Relaxed surfaces of Hg9Al2Ge4F24 (P-1)

Miller indices refer to the conventional cell with roughly a = 5.0 Å, b = 5.0 Å, c = 25.9 Å, alpha = 90.2°, beta = 89.8°, gamma = 119.9°. A slab's termination, or an adsorbate's site, needn't be the most stable one. Unless it was free, the lattice is the bulk crystal's, which may come from another functional.

A (001) slab (2 Al, 24 F, 4 Ge and 9 Hg atoms), relaxed in r2SCAN+D4 with the first 29 atoms held:
39
Lattice="4.9302 0 0 -2.4746 4.2669 0 0 0 40.0431" pbc="T T F"
F 1.735 0.241 12.776
F -0.623 1.302 12.78
F 1.476 2.814 12.778
Ge 0.863 1.452 13.668
F 0.398 0.057 14.866
F 2.307 1.741 14.864
F -0.11 2.557 14.865
Al -1.603 2.874 15.86
F 3.798 1.426 16.864
F 1.84 3.193 16.867
F -0.582 4 16.867
Ge 3.336 0.029 18.051
F -0.116 0.202 18.956
F 2.449 1.221 18.958
F 0.274 2.932 18.96
Hg -0.745 1.417 21.573
Hg 1.723 2.837 21.567
Hg -0.758 4.265 21.578
F 0.991 1.614 24.188
F -1.373 2.633 24.19
F 0.692 4.17 24.186
Ge 0.104 2.806 25.095
F -0.357 1.409 26.281
F 1.548 3.102 26.279
F -0.874 3.909 26.279
Al -2.362 4.228 27.286
F 3.551 0.277 28.281
F 1.133 1.093 28.281
F 3.043 2.777 28.279
Hg 3.332 0.019 7.055
Hg 0.867 1.441 8.399
Hg -1.606 2.869 10.22
Hg 3.333 0.024 10.538
Ge 2.577 1.383 29.474
F 1.977 0.017 30.366
F -0.868 1.545 30.364
F 1.696 2.586 30.368
Hg 0.102 2.805 32.735
Hg -2.362 4.226 32.708

A (001) slab (2 Al, 24 F, 4 Ge and 9 Hg atoms), relaxed in r2SCAN+D4:
39
Lattice="4.9302 0 0 -2.4746 4.2669 0 0 0 40.3279" pbc="T T F"
Hg 0.888 1.371 7.023
Hg 0.882 4.216 8.884
Hg -1.583 2.795 9.132
F 1.776 0.183 11.366
F -0.596 1.21 11.369
F 1.48 2.751 11.369
Ge 0.887 1.381 12.258
F 2.33 1.675 13.455
F -0.09 2.483 13.455
F -2.049 4.252 13.457
Al -1.579 2.802 14.452
F 3.82 1.354 15.456
F 1.863 3.122 15.458
F -0.558 3.928 15.46
Ge 0.886 4.225 16.643
F 4.838 0.131 17.547
F 2.474 1.15 17.551
F 0.299 2.861 17.553
Hg -0.745 1.417 20.164
Hg 1.727 2.837 20.164
Hg -0.761 4.265 20.164
F 0.967 1.685 22.777
F -1.397 2.704 22.78
F 0.667 4.241 22.775
Ge 0.08 2.877 23.685
F -0.38 1.481 24.872
F 1.524 3.174 24.868
F -0.897 3.979 24.87
Al 0.089 0.032 25.876
F 3.531 0.352 26.873
F 1.111 1.16 26.873
F 3.015 2.85 26.871
Ge 2.554 1.454 28.07
F 1.961 0.084 28.959
F -0.894 1.625 28.959
F 1.665 2.652 28.962
Hg 0.093 0.04 31.196
Hg 0.083 2.885 31.444
Hg 2.552 1.464 33.305
